Relaxed structures from a DFT study of P at the coincidence interface of Mo(110) with Ru(0001)

They can include metastable forms and reference structures, such as a clean host or a free molecule. Learned potentials proposed many of the starting structures, and made any amorphous part.

A periodic cell (Mo89PRu64), relaxed in r2SCAN with the first 31 atoms held:
154
Lattice="-5.4571 -7.7175 0 11.8238 -2.5725 0 -0.0549 -0.0776 21.9907" pbc="T T T"
Ru -0.762 -8.306 18.39
Ru -5.352 -7.652 18.4
Ru 6.519 -7.525 18.443
Ru 1.784 -7.045 18.424
Ru 4.373 -6.079 18.427
Ru -0.421 -5.485 18.424
Ru 6.842 -4.699 18.4
Ru 9.372 -3.754 18.443
Ru 4.514 -3.25 18.439
Ru -0.374 -2.723 18.427
Ru 2.247 -1.646 18.439
Ru 4.053 -8.742 18.524
Ru -2.884 -6.584 18.488
Ru 9.046 -6.485 18.524
Ru 7.026 -2.016 18.488
Ru 2.083 -4.283 18.559
Mo -3.232 -7.916 20.695
Mo 2.267 -7.928 20.73
Mo 4.991 -7.882 20.741
Mo 7.729 -7.918 20.704
Mo -0.415 -7.815 20.73
Mo 1.317 -5.367 20.724
Mo 6.768 -5.431 20.709
Mo -1.415 -5.324 20.73
Mo 4.039 -5.251 20.724
Mo 9.545 -5.314 20.741
Mo 0.518 -2.761 20.724
Mo 5.887 -2.788 20.695
Mo 11.262 -2.821 20.709
Mo 3.181 -2.73 20.727
Mo 8.598 -2.744 20.704
Mo 1.387 -9.121 0.953
Mo 4.109 -9.126 0.961
Mo 6.837 -9.129 0.957
Mo 5.931 -6.554 0.968
Mo 8.656 -6.552 0.961
Mo -2.256 -6.546 0.952
Mo 0.481 -6.539 0.985
Mo 3.201 -6.539 0.968
Mo -0.423 -3.975 0.967
Mo 2.3 -3.966 0.974
Mo 5.028 -3.971 0.957
Mo 7.743 -3.98 0.954
Mo 10.474 -3.98 0.969
Mo 1.388 -1.395 0.956
Mo 4.121 -1.391 0.955
Mo -3.168 -7.838 3.191
Mo -0.441 -7.83 3.188
Mo 2.292 -7.837 3.192
Mo 5.013 -7.836 3.189
Mo 7.743 -7.84 3.189
Mo -1.356 -5.259 3.191
Mo 1.382 -5.261 3.196
Mo 4.111 -5.261 3.193
Mo 6.835 -5.269 3.186
Mo 9.564 -5.264 3.186
Mo 0.47 -2.686 3.193
Mo 3.2 -2.684 3.193
Mo 5.921 -2.689 3.191
Mo 8.651 -2.695 3.188
Mo 11.379 -2.694 3.183
Mo 1.366 -9.125 5.415
Mo 4.103 -9.132 5.415
Mo 6.823 -9.129 5.415
Mo 3.197 -6.552 5.431
Mo 5.919 -6.556 5.422
Mo 8.645 -6.555 5.419
Mo -2.268 -6.549 5.419
Mo 0.462 -6.547 5.417
Mo -0.443 -3.978 5.423
Mo 2.286 -3.974 5.426
Mo 5.011 -3.979 5.424
Mo 7.73 -3.981 5.42
Mo 10.46 -3.989 5.414
Mo 1.362 -1.402 5.42
Mo 4.096 -1.397 5.437
Mo -3.19 -7.834 7.64
Mo -0.446 -7.831 7.63
Mo 2.271 -7.834 7.641
Mo 4.993 -7.846 7.624
Mo -1.364 -5.26 7.646
Mo 1.374 -5.255 7.648
Mo 9.553 -5.27 7.62
Mo 8.628 -2.701 7.63
Mo 7.726 -7.855 7.653
Mo 4.1 -5.26 7.663
Mo 6.821 -5.288 7.654
Mo 0.458 -2.688 7.654
Mo 3.193 -2.685 7.663
Mo 5.91 -2.694 7.662
Mo 11.367 -2.693 7.682
P 6.809 -9.206 9.767
Mo 4.089 -9.094 9.83
Mo 0.428 -6.577 9.831
Mo 1.392 -9.184 9.876
Mo 5.952 -6.735 9.86
Mo -2.378 -6.539 9.87
Mo 3.2 -6.503 9.875
Mo 8.711 -6.507 9.883
Mo -0.389 -3.964 9.882
Mo 2.273 -3.977 9.898
Mo 4.994 -4.003 9.899
Mo 7.702 -4.013 9.856
Mo 10.331 -4.032 9.865
Mo 1.324 -1.405 9.878
Mo 4.124 -1.287 9.856
Ru 5.736 -8.88 11.99
Ru 1.165 -5.592 12.034
Ru 8.639 -2.351 12.036
Ru 0.823 -8.294 12.145
Ru -3.868 -7.85 12.094
Ru 8.143 -7.722 12.07
Ru -1.29 -6.814 12.131
Ru 3.65 -4.584 12.139
Ru 6.187 -3.362 12.112
Ru 1.292 -2.903 12.141
Ru 3.409 -7.348 12.16
Ru 5.868 -5.995 12.162
Ru 8.404 -4.996 12.174
Ru -1.216 -4.066 12.188
Ru 3.78 -1.932 12.155
Ru -0.799 -1.326 12.188
Ru 6.389 -10.243 14.226
Ru 4.114 -8.75 14.244
Ru -0.721 -8.264 14.23
Ru 6.559 -7.554 14.222
Ru 1.811 -7.063 14.225
Ru -2.93 -6.59 14.248
Ru -0.433 -5.487 14.234
Ru 9.348 -3.713 14.25
Ru 7.057 -2.059 14.242
Ru 2.22 -1.603 14.226
Ru 9.044 -6.478 14.273
Ru 4.311 -6 14.253
Ru 6.842 -4.792 14.262
Ru 2.057 -4.33 14.272
Ru 4.561 -3.273 14.259
Ru -0.257 -2.77 14.264
Ru 5.659 -8.839 16.334
Ru 0.879 -8.357 16.327
Ru -3.832 -7.881 16.298
Ru 8.14 -7.754 16.315
Ru 3.379 -7.297 16.341
Ru -1.354 -6.783 16.326
Ru 5.923 -6.095 16.334
Ru 1.152 -5.61 16.296
Ru 8.429 -5.014 16.34
Ru 3.632 -4.561 16.337
Ru 6.129 -3.334 16.304
Ru 1.316 -2.915 16.334
Ru 8.627 -2.291 16.313
Ru 3.81 -1.84 16.306
Ru -0.889 -1.263 16.331
Ru -1.174 -4.075 16.351

A periodic cell (Mo90PRu64), relaxed in r2SCAN with the first 31 atoms held:
155
Lattice="-5.4571 -7.7175 0 11.8238 -2.5725 0 -0.0549 -0.0776 21.9907" pbc="T T T"
Ru -0.762 -8.306 18.39
Ru -5.352 -7.652 18.4
Ru 6.519 -7.525 18.443
Ru 1.784 -7.045 18.424
Ru 4.373 -6.079 18.427
Ru -0.421 -5.485 18.424
Ru 6.842 -4.699 18.4
Ru 9.372 -3.754 18.443
Ru 4.514 -3.25 18.439
Ru -0.374 -2.723 18.427
Ru 2.247 -1.646 18.439
Ru 4.053 -8.742 18.524
Ru -2.884 -6.584 18.488
Ru 9.046 -6.485 18.524
Ru 7.026 -2.016 18.488
Ru 2.083 -4.283 18.559
Mo -3.232 -7.916 20.695
Mo 2.267 -7.928 20.73
Mo 4.991 -7.882 20.741
Mo 7.729 -7.918 20.704
Mo -0.415 -7.815 20.73
Mo 1.317 -5.367 20.724
Mo 6.768 -5.431 20.709
Mo -1.415 -5.324 20.73
Mo 4.039 -5.251 20.724
Mo 9.545 -5.314 20.741
Mo 0.518 -2.761 20.724
Mo 5.887 -2.788 20.695
Mo 11.262 -2.821 20.709
Mo 3.181 -2.73 20.727
Mo 8.598 -2.744 20.704
Mo 1.38 -9.144 0.938
Mo 4.102 -9.148 0.947
Mo 6.829 -9.15 0.942
Mo -2.266 -6.567 0.937
Mo 8.647 -6.573 0.947
Mo 5.022 -3.994 0.942
Mo 7.737 -4.005 0.943
Mo 1.377 -1.416 0.942
Mo 4.114 -1.412 0.94
Mo 0.473 -6.562 0.968
Mo 3.194 -6.561 0.957
Mo 5.924 -6.576 0.951
Mo -0.434 -3.994 0.957
Mo 2.291 -3.988 0.957
Mo 10.466 -4 0.951
Mo -3.19 -7.878 3.162
Mo -0.456 -7.875 3.154
Mo 2.276 -7.883 3.163
Mo 4.998 -7.879 3.167
Mo 7.723 -7.88 3.164
Mo -1.375 -5.302 3.162
Mo 1.359 -5.307 3.169
Mo 4.095 -5.31 3.16
Mo 6.817 -5.313 3.159
Mo 9.547 -5.308 3.167
Mo 0.446 -2.729 3.161
Mo 3.181 -2.733 3.154
Mo 5.911 -2.736 3.161
Mo 8.638 -2.738 3.164
Mo 11.358 -2.736 3.158
Mo 1.355 -9.194 5.373
Mo 4.078 -9.189 5.39
Mo 6.791 -9.183 5.384
Mo -2.301 -6.61 5.374
Mo 0.44 -6.608 5.37
Mo 3.169 -6.617 5.39
Mo 5.892 -6.619 5.399
Mo 8.618 -6.612 5.388
Mo 4.994 -4.052 5.376
Mo 7.722 -4.051 5.383
Mo -0.477 -4.04 5.392
Mo 2.253 -4.046 5.369
Mo 10.438 -4.046 5.4
Mo 1.332 -1.463 5.373
Mo 4.076 -1.469 5.356
Mo -0.482 -7.919 7.521
Mo 3.118 -2.816 7.515
Mo -3.252 -7.919 7.561
Mo 2.246 -7.931 7.602
Mo 4.964 -7.926 7.615
Mo 7.698 -7.926 7.624
Mo 1.328 -5.358 7.595
Mo 4.056 -5.357 7.625
Mo 6.792 -5.364 7.622
Mo 9.514 -5.356 7.615
Mo -1.41 -5.349 7.603
Mo 0.417 -2.786 7.625
Mo 5.899 -2.807 7.561
Mo 8.604 -2.777 7.625
Mo 11.325 -2.781 7.623
Mo 4.002 -1.576 9.506
Mo 0.402 -6.666 9.747
Mo 6.782 -9.238 9.84
Mo -2.38 -6.688 9.817
Mo 4.964 -4.105 9.85
Mo 7.672 -4.082 9.841
Mo 6.768 -1.579 9.821
Mo 4.067 -9.164 9.855
Mo 5.857 -6.735 9.87
Mo 3.09 -6.603 9.857
Mo 8.645 -6.612 9.854
Mo -0.436 -4.111 9.854
Mo 10.344 -4.122 9.87
Mo 2.252 -4.048 9.9
Mo 1.296 -1.511 9.856
P -0.677 -8.184 11.389
Ru 8.025 -7.773 12.004
Ru 1.178 -5.565 12.019
Ru 8.632 -2.415 12.005
Ru -3.868 -7.831 12.093
Ru 3.731 -4.705 12.104
Ru 6.175 -3.358 12.09
Ru 1.133 -2.869 12.104
Ru 3.57 -2.178 12.084
Ru 5.688 -8.836 12.176
Ru 3.577 -7.289 12.179
Ru -1.521 -6.384 12.249
Ru 5.958 -5.984 12.218
Ru 8.41 -4.976 12.177
Ru -1.251 -3.871 12.175
Ru -0.817 -1.192 12.218
Ru 1.299 -8.381 12.253
Ru -0.701 -8.219 14.122
Ru 4.56 -3.262 14.23
Ru 2.218 -1.604 14.229
Ru 6.406 -10.227 14.284
Ru 4.087 -8.729 14.311
Ru 6.584 -7.531 14.276
Ru 1.873 -6.994 14.26
Ru -2.987 -6.555 14.284
Ru 9.048 -6.447 14.311
Ru 4.353 -5.976 14.288
Ru -0.405 -5.383 14.259
Ru 6.861 -4.761 14.283
Ru 2.061 -4.314 14.256
Ru 9.343 -3.694 14.276
Ru -0.27 -2.705 14.287
Ru 7.088 -2.103 14.284
Ru 0.876 -8.339 16.306
Ru -3.811 -7.884 16.327
Ru 8.147 -7.738 16.346
Ru -1.34 -6.772 16.306
Ru 1.162 -5.583 16.319
Ru 3.64 -4.535 16.337
Ru 6.109 -3.324 16.326
Ru 1.326 -2.898 16.337
Ru 8.627 -2.29 16.347
Ru 3.83 -1.813 16.269
Ru 5.656 -8.824 16.359
Ru 3.388 -7.272 16.36
Ru 5.932 -6.075 16.354
Ru 8.433 -5 16.359
Ru -1.171 -4.048 16.359
Ru 10.931 -3.823 16.354

A slab (Mo90PRu64), relaxed in r2SCAN with the first 31 atoms held:
155
Lattice="-5.4571 -7.7175 0 11.8238 -2.5725 0 0 0 32.57" pbc="T T F"
Ru -0.761 -8.306 12.695
Ru -5.352 -7.652 12.705
Ru 6.519 -7.525 12.748
Ru 1.785 -7.045 12.729
Ru 4.373 -6.079 12.733
Ru -0.421 -5.485 12.729
Ru 6.843 -4.699 12.705
Ru 9.372 -3.754 12.748
Ru 4.515 -3.25 12.744
Ru -0.373 -2.723 12.733
Ru 2.247 -1.647 12.744
Ru 4.053 -8.742 12.829
Ru -2.884 -6.584 12.793
Ru 9.047 -6.485 12.829
Ru 7.027 -2.016 12.793
Ru 2.083 -4.283 12.865
Mo -3.232 -7.916 15
Mo 2.268 -7.928 15.035
Mo 4.991 -7.882 15.046
Mo 7.729 -7.918 15.009
Mo -0.414 -7.815 15.035
Mo 1.317 -5.367 15.029
Mo 6.769 -5.432 15.014
Mo -1.415 -5.324 15.035
Mo 4.04 -5.251 15.029
Mo 9.545 -5.314 15.046
Mo 0.519 -2.761 15.029
Mo 5.887 -2.788 15
Mo 11.263 -2.821 15.014
Mo 3.182 -2.73 15.032
Mo 8.598 -2.745 15.009
Ru 5.663 -8.871 6.51
Ru 0.883 -8.382 6.509
Ru -3.888 -7.896 6.504
Ru 8.158 -7.739 6.501
Ru 3.388 -7.262 6.51
Ru -1.379 -6.782 6.509
Ru 5.893 -6.131 6.517
Ru 1.119 -5.647 6.506
Ru 8.392 -5.009 6.511
Ru 3.622 -4.539 6.5
Ru -1.158 -4.049 6.51
Ru 10.896 -3.88 6.517
Ru 6.125 -3.402 6.503
Ru 1.332 -2.921 6.5
Ru 8.626 -2.281 6.501
Ru 3.841 -1.798 6.5
Ru 4.069 -8.707 8.544
Ru -0.704 -8.227 8.518
Ru 6.582 -7.569 8.536
Ru 1.802 -7.082 8.524
Ru -2.963 -6.594 8.53
Ru 4.302 -5.974 8.529
Ru -0.46 -5.483 8.524
Ru 6.815 -4.826 8.519
Ru 2.04 -4.347 8.531
Ru -2.748 -3.888 8.543
Ru 9.312 -3.711 8.536
Ru 4.53 -3.246 8.519
Ru -0.248 -2.756 8.528
Ru 11.819 -2.577 8.519
Ru 7.045 -2.096 8.53
Ru 2.246 -1.632 8.518
Ru 5.652 -8.852 10.637
Ru 0.876 -8.367 10.634
Ru -3.839 -7.895 10.604
Ru 8.15 -7.749 10.628
Ru 3.374 -7.274 10.642
Ru -1.364 -6.781 10.634
Ru 5.91 -6.1 10.631
Ru 1.142 -5.616 10.607
Ru 8.411 -5.015 10.637
Ru 3.627 -4.55 10.639
Ru -1.166 -4.063 10.642
Ru 6.111 -3.355 10.604
Ru 1.317 -2.92 10.638
Ru 8.619 -2.291 10.628
Ru 3.819 -1.828 10.597
Ru -0.905 -1.281 10.632
Mo 6.791 -9.205 17.247
Mo -2.303 -6.62 17.243
Mo 7.699 -4.056 17.244
Mo 4.983 -4.047 17.246
Mo 1.341 -1.471 17.246
Mo 4.074 -1.465 17.245
Mo 6.799 -1.48 17.244
Mo 4.066 -9.2 17.251
Mo 0.432 -6.617 17.275
Mo 3.157 -6.615 17.258
Mo 5.886 -6.627 17.256
Mo 8.61 -6.626 17.256
Mo 10.43 -4.053 17.255
Mo -0.473 -4.049 17.256
Mo 2.251 -4.042 17.263
Mo -3.207 -7.908 19.476
Mo -0.48 -7.905 19.468
Mo 2.25 -7.91 19.471
Mo 4.977 -7.906 19.476
Mo 7.704 -7.912 19.472
Mo -1.395 -5.336 19.476
Mo 1.34 -5.339 19.476
Mo 4.069 -5.334 19.471
Mo 6.791 -5.341 19.47
Mo 9.522 -5.339 19.471
Mo 0.43 -2.76 19.474
Mo 3.164 -2.76 19.47
Mo 5.884 -2.763 19.472
Mo 8.613 -2.767 19.471
Mo 11.342 -2.763 19.465
Mo 1.331 -9.192 21.701
Mo 4.061 -9.188 21.694
Mo 6.796 -9.196 21.703
Mo -2.299 -6.625 21.707
Mo 0.427 -6.622 21.704
Mo 3.159 -6.623 21.707
Mo 5.885 -6.623 21.707
Mo 8.611 -6.622 21.703
Mo -0.474 -4.058 21.697
Mo 2.253 -4.054 21.703
Mo 4.979 -4.052 21.703
Mo 10.433 -4.052 21.705
Mo 7.696 -4.045 21.694
Mo 1.346 -1.48 21.692
Mo 4.066 -1.477 21.707
Mo 2.243 -7.904 23.945
Mo 7.705 -7.909 23.944
Mo 1.343 -5.341 23.946
Mo 9.533 -5.321 23.904
Mo 0.44 -2.773 23.941
Mo 3.164 -2.769 23.942
Mo 5.879 -2.759 23.945
Mo 8.602 -2.756 23.939
Mo 11.333 -2.78 23.904
Mo -3.216 -7.907 23.96
Mo -0.495 -7.901 23.955
Mo 4.981 -7.919 23.961
Mo -1.395 -5.329 23.959
Mo 4.08 -5.346 23.956
Mo 6.802 -5.338 23.96
Mo 10.432 -4.05 26.022
Mo 6.749 -9.269 26.095
Mo 1.32 -9.18 26.067
Mo 4.052 -9.192 26.061
Mo 0.418 -6.62 26.075
Mo 3.167 -6.626 26.073
Mo 8.66 -6.55 26.095
Mo -0.467 -4.053 26.059
Mo 2.263 -4.068 26.07
Mo 4.979 -4.059 26.075
Mo 7.694 -4.036 26.059
Mo 1.349 -1.495 26.059
Mo 4.062 -1.469 26.076
Mo -2.323 -6.614 26.152
Mo 5.908 -6.633 26.154
P 7.705 -7.909 27.782

A slab (Mo90PRu64), relaxed in r2SCAN with the first 31 atoms held:
155
Lattice="-5.4571 -7.7175 0 11.8238 -2.5725 0 0 0 32.57" pbc="T T F"
Ru -0.761 -8.306 12.695
Ru -5.352 -7.652 12.705
Ru 6.519 -7.525 12.748
Ru 1.785 -7.045 12.729
Ru 4.373 -6.079 12.733
Ru -0.421 -5.485 12.729
Ru 6.843 -4.699 12.705
Ru 9.372 -3.754 12.748
Ru 4.515 -3.25 12.744
Ru -0.373 -2.723 12.733
Ru 2.247 -1.647 12.744
Ru 4.053 -8.742 12.829
Ru -2.884 -6.584 12.793
Ru 9.047 -6.485 12.829
Ru 7.027 -2.016 12.793
Ru 2.083 -4.283 12.865
Mo -3.232 -7.916 15
Mo 2.268 -7.928 15.035
Mo 4.991 -7.882 15.046
Mo 7.729 -7.918 15.009
Mo -0.414 -7.815 15.035
Mo 1.317 -5.367 15.029
Mo 6.769 -5.432 15.014
Mo -1.415 -5.324 15.035
Mo 4.04 -5.251 15.029
Mo 9.545 -5.314 15.046
Mo 0.519 -2.761 15.029
Mo 5.887 -2.788 15
Mo 11.263 -2.821 15.014
Mo 3.182 -2.73 15.032
Mo 8.598 -2.745 15.009
P 7.047 -2.096 4.976
Ru 0.819 -8.243 6.445
Ru 6.035 -3.519 6.441
Ru 8.789 -2.298 6.433
Ru 5.665 -8.883 6.507
Ru -3.88 -7.904 6.508
Ru 8.158 -7.725 6.501
Ru 3.417 -7.226 6.512
Ru -1.368 -6.781 6.503
Ru 5.909 -6.139 6.514
Ru 1.111 -5.655 6.503
Ru 8.428 -5.063 6.514
Ru 3.614 -4.529 6.497
Ru -1.169 -4.046 6.514
Ru 10.898 -3.874 6.511
Ru 1.355 -2.919 6.5
Ru 3.781 -1.787 6.503
Ru 4.067 -8.706 8.537
Ru -0.711 -8.228 8.518
Ru 6.587 -7.572 8.543
Ru 1.806 -7.083 8.518
Ru -2.964 -6.591 8.53
Ru 4.31 -5.968 8.53
Ru -0.462 -5.482 8.527
Ru 6.822 -4.828 8.514
Ru 2.039 -4.347 8.536
Ru -2.746 -3.894 8.547
Ru 9.315 -3.718 8.535
Ru 4.524 -3.241 8.515
Ru -0.24 -2.759 8.528
Ru 7.046 -2.098 8.534
Ru 2.238 -1.633 8.525
Ru -0.001 -0.007 8.524
Ru 5.649 -8.852 10.634
Ru 0.879 -8.369 10.625
Ru -3.839 -7.894 10.608
Ru 8.154 -7.75 10.634
Ru -1.365 -6.783 10.632
Ru 5.912 -6.096 10.632
Ru 1.144 -5.62 10.604
Ru 3.63 -4.551 10.638
Ru -1.165 -4.066 10.645
Ru 6.111 -3.354 10.595
Ru 1.315 -2.92 10.645
Ru 8.619 -2.29 10.62
Ru 3.822 -1.834 10.611
Ru -0.905 -1.282 10.63
Ru 3.372 -7.275 10.654
Ru 8.411 -5.014 10.651
Mo 1.342 -9.196 17.243
Mo 6.792 -9.202 17.245
Mo -2.302 -6.62 17.243
Mo 7.7 -4.056 17.245
Mo 4.983 -4.045 17.247
Mo 1.342 -1.47 17.248
Mo 4.076 -1.465 17.245
Mo 4.067 -9.199 17.253
Mo 0.434 -6.616 17.276
Mo 3.157 -6.613 17.258
Mo 5.887 -6.625 17.255
Mo 8.611 -6.625 17.253
Mo 10.431 -4.052 17.256
Mo -0.471 -4.047 17.258
Mo 2.253 -4.042 17.262
Mo -3.208 -7.907 19.474
Mo -0.478 -7.905 19.468
Mo 2.253 -7.911 19.474
Mo 4.978 -7.907 19.474
Mo 7.706 -7.911 19.47
Mo -1.393 -5.332 19.473
Mo 1.34 -5.335 19.479
Mo 4.069 -5.332 19.471
Mo 6.795 -5.339 19.469
Mo 9.526 -5.334 19.474
Mo 0.433 -2.76 19.473
Mo 3.163 -2.758 19.472
Mo 5.888 -2.763 19.474
Mo 8.613 -2.764 19.47
Mo 11.342 -2.766 19.468
Mo 1.338 -9.194 21.7
Mo 4.07 -9.194 21.702
Mo 6.796 -9.193 21.703
Mo -2.297 -6.623 21.7
Mo 0.43 -6.621 21.702
Mo 3.159 -6.621 21.706
Mo 5.887 -6.621 21.701
Mo 8.615 -6.62 21.703
Mo -0.479 -4.048 21.705
Mo 2.25 -4.048 21.703
Mo 4.981 -4.048 21.701
Mo 7.708 -4.049 21.703
Mo 10.436 -4.05 21.701
Mo 1.339 -1.474 21.701
Mo 4.068 -1.476 21.706
Mo -3.208 -7.907 23.945
Mo -0.48 -7.909 23.945
Mo 2.25 -7.908 23.945
Mo 4.978 -7.909 23.946
Mo 7.707 -7.907 23.943
Mo -1.389 -5.335 23.945
Mo 1.341 -5.333 23.946
Mo 4.068 -5.335 23.946
Mo 6.797 -5.334 23.946
Mo 9.525 -5.336 23.945
Mo 0.43 -2.763 23.946
Mo 3.159 -2.763 23.943
Mo 5.888 -2.762 23.946
Mo 8.616 -2.762 23.944
Mo 11.345 -2.761 23.946
Mo 1.341 -9.193 26.068
Mo 4.07 -9.193 26.069
Mo 6.796 -9.193 26.068
Mo -2.299 -6.621 26.067
Mo 0.431 -6.621 26.069
Mo 3.159 -6.621 26.066
Mo 5.889 -6.622 26.068
Mo 8.617 -6.62 26.069
Mo 2.248 -4.05 26.07
Mo -0.479 -4.048 26.067
Mo 4.977 -4.048 26.067
Mo 7.707 -4.049 26.068
Mo 10.434 -4.048 26.068
Mo 1.341 -1.477 26.067
Mo 4.069 -1.475 26.067

A slab (Mo89PRu64), relaxed in r2SCAN with the first 31 atoms held:
154
Lattice="-5.4571 -7.7175 0 11.8238 -2.5725 0 0 0 32.57" pbc="T T F"
Ru -0.761 -8.306 12.695
Ru -5.352 -7.652 12.705
Ru 6.519 -7.525 12.748
Ru 1.785 -7.045 12.729
Ru 4.373 -6.079 12.733
Ru -0.421 -5.485 12.729
Ru 6.843 -4.699 12.705
Ru 9.372 -3.754 12.748
Ru 4.515 -3.25 12.744
Ru -0.373 -2.723 12.733
Ru 2.247 -1.647 12.744
Ru 4.053 -8.742 12.829
Ru -2.884 -6.584 12.793
Ru 9.047 -6.485 12.829
Ru 7.027 -2.016 12.793
Ru 2.083 -4.283 12.865
Mo -3.232 -7.916 15
Mo 2.268 -7.928 15.035
Mo 4.991 -7.882 15.046
Mo 7.729 -7.918 15.009
Mo -0.414 -7.815 15.035
Mo 1.317 -5.367 15.029
Mo 6.769 -5.432 15.014
Mo -1.415 -5.324 15.035
Mo 4.04 -5.251 15.029
Mo 9.545 -5.314 15.046
Mo 0.519 -2.761 15.029
Mo 5.887 -2.788 15
Mo 11.263 -2.821 15.014
Mo 3.182 -2.73 15.032
Mo 8.598 -2.745 15.009
Ru 5.663 -8.871 6.51
Ru 0.883 -8.382 6.509
Ru -3.888 -7.896 6.503
Ru 8.158 -7.739 6.501
Ru 3.388 -7.262 6.51
Ru -1.378 -6.782 6.509
Ru 5.892 -6.13 6.517
Ru 1.119 -5.647 6.506
Ru 8.392 -5.009 6.511
Ru 3.622 -4.538 6.5
Ru -1.158 -4.049 6.509
Ru 10.896 -3.88 6.516
Ru 6.125 -3.402 6.503
Ru 1.332 -2.921 6.5
Ru 8.626 -2.281 6.501
Ru 3.842 -1.798 6.5
Ru 4.069 -8.707 8.543
Ru -0.704 -8.227 8.517
Ru 6.582 -7.569 8.535
Ru 1.802 -7.082 8.523
Ru -2.963 -6.594 8.529
Ru 4.302 -5.974 8.528
Ru -0.46 -5.482 8.523
Ru 6.815 -4.826 8.518
Ru 2.04 -4.347 8.53
Ru -2.748 -3.888 8.543
Ru 9.312 -3.711 8.535
Ru 4.531 -3.246 8.518
Ru -0.248 -2.756 8.528
Ru 11.819 -2.577 8.518
Ru 7.045 -2.095 8.529
Ru 2.247 -1.632 8.517
Ru 5.652 -8.851 10.637
Ru 0.877 -8.367 10.633
Ru -3.838 -7.896 10.604
Ru 8.15 -7.75 10.628
Ru 3.374 -7.273 10.642
Ru -1.364 -6.781 10.633
Ru 5.911 -6.1 10.632
Ru 1.142 -5.616 10.607
Ru 8.411 -5.015 10.636
Ru 3.627 -4.55 10.638
Ru -1.166 -4.063 10.642
Ru 6.111 -3.355 10.604
Ru 1.317 -2.919 10.638
Ru 8.619 -2.291 10.628
Ru 3.819 -1.828 10.597
Ru -0.905 -1.281 10.631
Mo 6.792 -9.202 17.248
Mo -2.298 -6.624 17.237
Mo 7.698 -4.056 17.244
Mo 4.983 -4.045 17.25
Mo 1.342 -1.471 17.247
Mo 4.075 -1.466 17.247
Mo 6.797 -1.478 17.245
Mo 4.065 -9.199 17.252
Mo 0.433 -6.616 17.277
Mo 3.156 -6.614 17.26
Mo 5.882 -6.623 17.25
Mo 8.61 -6.627 17.257
Mo 10.43 -4.052 17.259
Mo -0.471 -4.049 17.258
Mo 2.253 -4.043 17.264
Mo -3.209 -7.907 19.479
Mo -0.478 -7.905 19.472
Mo 2.25 -7.91 19.475
Mo 4.977 -7.908 19.479
Mo 7.705 -7.912 19.459
Mo -1.394 -5.333 19.478
Mo 1.341 -5.336 19.481
Mo 4.068 -5.332 19.475
Mo 6.794 -5.34 19.473
Mo 9.525 -5.334 19.473
Mo 0.435 -2.762 19.471
Mo 3.162 -2.759 19.474
Mo 5.886 -2.762 19.475
Mo 8.609 -2.763 19.469
Mo 11.341 -2.766 19.466
Mo 4.068 -9.188 21.693
Mo 6.799 -9.191 21.7
Mo -2.301 -6.623 21.701
Mo 0.43 -6.622 21.707
Mo 3.157 -6.621 21.711
Mo 5.888 -6.622 21.702
Mo 8.611 -6.623 21.701
Mo -0.479 -4.055 21.696
Mo 10.434 -4.05 21.68
Mo 2.242 -4.044 21.716
Mo 4.978 -4.049 21.706
Mo 7.702 -4.049 21.696
Mo 1.342 -1.473 21.694
Mo 4.069 -1.477 21.711
Mo 6.801 -1.482 21.714
Mo 9.526 -5.339 23.91
Mo 8.637 -2.778 23.93
Mo 11.343 -2.757 23.91
Mo 0.407 -2.748 23.932
Mo -3.207 -7.912 23.951
Mo -0.478 -7.91 23.958
Mo 2.252 -7.906 23.957
Mo 4.973 -7.908 23.951
Mo 7.706 -7.908 23.951
Mo -1.387 -5.337 23.951
Mo 1.335 -5.335 23.958
Mo 4.065 -5.334 23.958
Mo 6.795 -5.331 23.952
Mo 3.161 -2.76 23.957
Mo 5.885 -2.766 23.959
Mo 4.085 -9.227 26.028
Mo -0.498 -4.012 26.029
Mo 7.756 -4.046 26.03
P 10.437 -4.046 26.027
Mo 1.293 -1.483 26.029
Mo 6.803 -9.176 26.068
Mo -2.292 -6.631 26.069
Mo 0.417 -6.625 26.08
Mo 3.169 -6.616 26.077
Mo 5.881 -6.612 26.07
Mo 8.605 -6.642 26.068
Mo 4.976 -4.057 26.083
Mo 2.242 -4.041 26.062
Mo 4.071 -1.469 26.083
Mo 6.799 -1.487 26.061
